Relaxed surfaces of ThSTe2 (Cmcm)

Miller indices refer to the conventional cell with roughly a = 4.2 Å, b = 23.7 Å, c = 4.2 Å. A slab's termination, or an adsorbate's site, needn't be the most stable one. Unless it was free, the lattice is the bulk crystal's, which may come from another functional.

A (021) slab (6 S, 12 Te and 6 Th atoms), relaxed in r2SCAN+rVV10:
24
Lattice="4.3202 0 0 -2.1601 12.7207 0 0 0 28.6283" pbc="T T F"
Te 0 6.125 6.914
Th 2.16 6.278 8.965
Te 2.16 9.269 9.747
S 2.16 3.844 10.141
Te 0 0.818 10.546
S 0 6.468 11.186
Te 0 10.039 11.845
Th 0 3.701 11.901
Te 2.16 1.174 12.545
Th 2.16 7.778 12.746
S 2.16 5.016 13.744
Te 2.16 10.784 14.004
Te 0 1.936 14.624
S 0 7.704 14.885
Th 0 4.942 15.883
Te 0 11.546 16.083
Th 2.16 9.019 16.727
Te 2.16 2.682 16.784
S 2.16 6.253 17.443
Te 2.16 11.903 18.082
S 0 8.877 18.488
Te 0 3.452 18.881
Th 0 6.443 19.664
Te 2.16 6.596 21.714

A (110) slab (6 S, 12 Te and 6 Th atoms), relaxed in r2SCAN+rVV10:
24
Lattice="4.3287 0 0 0 12.155 0 0 0 27.7293" pbc="T T F"
Te 3.247 4.757 6.519
Th 1.082 4.949 8.564
S 1.082 7.535 9.344
Te 3.247 10.571 9.259
Te 1.082 2.135 9.814
S 3.247 5.109 10.791
Th 3.247 7.948 11.055
Te 1.082 10.564 11.282
Te 3.247 1.699 12.022
Th 1.082 4.054 12.544
S 1.082 6.932 13.086
Te 3.247 10.106 13.453
Te 1.082 1.281 14.276
S 3.247 4.455 14.644
Th 3.247 7.334 15.185
Te 1.082 9.688 15.707
Te 3.247 0.823 16.447
Th 1.082 3.439 16.674
S 1.082 6.278 16.938
Te 3.247 9.252 17.916
S 3.247 3.852 18.385
Te 1.082 0.816 18.47
Th 3.247 6.438 19.165
Te 1.082 6.63 21.21

A (010) slab (2 S, 4 Te and 2 Th atoms), relaxed in r2SCAN+rVV10:
8
Lattice="4.3202 0 0 0 4.3287 0 0 0 23.9526" pbc="T T F"
Te 0 1.082 7.813
Te 2.16 3.247 7.812
Th 0 3.247 10.231
S 2.16 1.082 10.903
S 0 3.247 13.05
Th 2.16 1.082 13.721
Te 0 1.082 16.141
Te 2.16 3.247 16.139

A (150) slab (8 S, 16 Te and 8 Th atoms), relaxed in r2SCAN+rVV10 with the first 20 atoms held:
32
Lattice="4.3287 0 0 0 16.116 0 0 0 32.4269" pbc="T T F"
Te 1.082 11.483 12.623
Th 1.082 14.728 12.642
Th 3.247 2.643 13.372
Te 3.247 5.888 13.391
Te 3.247 10.032 14.223
S 1.082 0.701 14.528
S 3.247 13.775 14.692
Te 1.082 4.444 14.997
Te 1.082 8.588 15.829
Th 1.082 11.833 15.849
Te 3.247 2.993 16.598
Th 3.247 15.864 16.578
Te 3.247 7.137 17.429
S 1.082 13.922 17.735
S 3.247 10.88 17.899
Te 1.082 1.549 18.204
Te 1.082 5.693 19.036
Th 1.082 8.938 19.055
Te 3.247 0.098 19.804
Th 3.247 12.969 19.784
Te 3.247 2.312 7.838
Te 1.082 14.451 9.331
Th 1.082 1.386 9.665
Te 3.247 12.855 10.98
S 3.247 0.331 11.685
S 1.082 3.181 11.681
S 3.247 8.4 20.746
S 1.082 11.25 20.742
Te 1.082 14.842 21.447
Th 3.247 10.195 22.762
Te 3.247 13.246 23.096
Te 1.082 9.268 24.589

A (061) slab (8 S, 16 Te and 8 Th atoms), relaxed in r2SCAN+rVV10 with the first 20 atoms held:
32
Lattice="4.3202 0 0 -2.1601 17.6555 0 0 0 32.0065" pbc="T T F"
Te 2.16 9.262 12.206
Th 2.16 6.027 12.524
Th 0 2.077 13.617
Te 0 10.851 13.675
Te 2.16 16.497 13.936
S 0 7.167 14.48
S 2.16 4.12 14.594
Te 2.16 12.446 15.138
Te 2.16 0.436 15.399
Th 2.16 9.211 15.457
Th 0 5.261 16.55
Te 0 14.035 16.608
Te 0 2.025 16.868
S 0 10.351 17.413
S 2.16 7.304 17.526
Te 2.16 15.63 18.071
Te 2.16 3.62 18.331
Th 2.16 12.395 18.389
Th 0 8.445 19.483
Te 0 5.209 19.801
Te 0 1.897 8.071
Te 2.16 5.997 9.197
Th 2.16 2.991 9.809
Te 0 7.741 10.695
S 0 4.227 11.727
S 2.16 1.385 11.979
S 0 13.086 20.028
S 2.16 10.245 20.279
Te 2.16 6.731 21.311
Th 0 11.48 22.197
Te 0 8.475 22.809
Te 2.16 12.575 23.935
